Relaxed point defects in CdIn2GeN4 (I-42m)

Each is one defect in a periodic cell, named by the atoms that it adds and removes. Nearby atoms may have rearranged, and its site needn't be the most stable one. Unless it was free, the lattice is the bulk crystal's, which may come from another functional.

Si in place of one In atom (Cd8Ge8In15N32Si, charge +1), loosely relaxed in r2SCAN+rVV10:
64
Lattice="-9.9176 0 0 0 -9.9176 0 -4.9588 -4.9588 9.2343" pbc="T T T"
Cd -9.923 -9.886 0.043
Cd -4.954 -9.904 0.012
Ge -7.514 -7.494 0.033
Ge -2.408 -7.378 0.03
Cd -9.909 -4.983 0.041
Cd -4.964 -4.969 0.011
Ge -7.453 -2.475 0.02
Ge -2.466 -2.475 0.019
N -6.376 -8.516 1.096
N -3.539 -6.354 1.095
N -6.387 -3.582 1.106
N -1.394 -3.563 1.114
N -8.523 -1.391 1.117
N -3.528 -1.37 1.107
N -1.212 -8.291 1.277
N -8.707 -6.581 1.282
In -7.492 -9.866 2.311
In -2.433 -9.864 2.295
Si -9.918 -7.436 2.299
In -4.958 -7.435 2.287
In -7.484 -5.006 2.293
In -2.427 -5.003 2.31
In -9.919 -2.477 2.319
In -4.959 -2.475 2.303
N -9.069 -8.644 3.323
N -10.769 -6.231 3.324
N -11 -10.98 3.512
N -6.067 -10.964 3.497
N -3.87 -8.828 3.491
N -6.045 -6.042 3.489
N -8.835 -3.895 3.51
N -3.849 -3.905 3.498
Cd -7.45 -12.388 4.604
Ge -4.96 -9.9 4.583
Ge -9.979 -9.841 4.574
Cd -12.37 -7.429 4.574
Cd -7.466 -7.442 4.568
Ge -9.86 -5.03 4.572
Ge -4.96 -4.969 4.582
Cd -12.385 -2.483 4.606
N -3.883 -10.982 5.679
N -8.866 -10.926 5.66
N -11.016 -8.808 5.727
N -6.053 -8.818 5.67
N -8.819 -6.065 5.724
N -3.865 -6.051 5.67
N -10.967 -3.946 5.658
N -6.035 -3.89 5.679
In -9.919 -12.394 6.921
In -4.959 -12.395 6.879
In -12.414 -9.916 6.926
In -7.437 -9.898 6.915
In -4.958 -7.435 6.919
In -12.397 -4.971 6.914
In -7.422 -4.955 6.926
In -9.918 -7.436 6.962
N -13.505 -13.494 8.115
N -6.328 -11.295 8.116
N -8.452 -13.449 8.181
N -11.387 -11.342 8.184
N -13.493 -8.53 8.168
N -8.505 -8.513 8.161
N -11.328 -6.359 8.161
N -6.338 -6.339 8.169
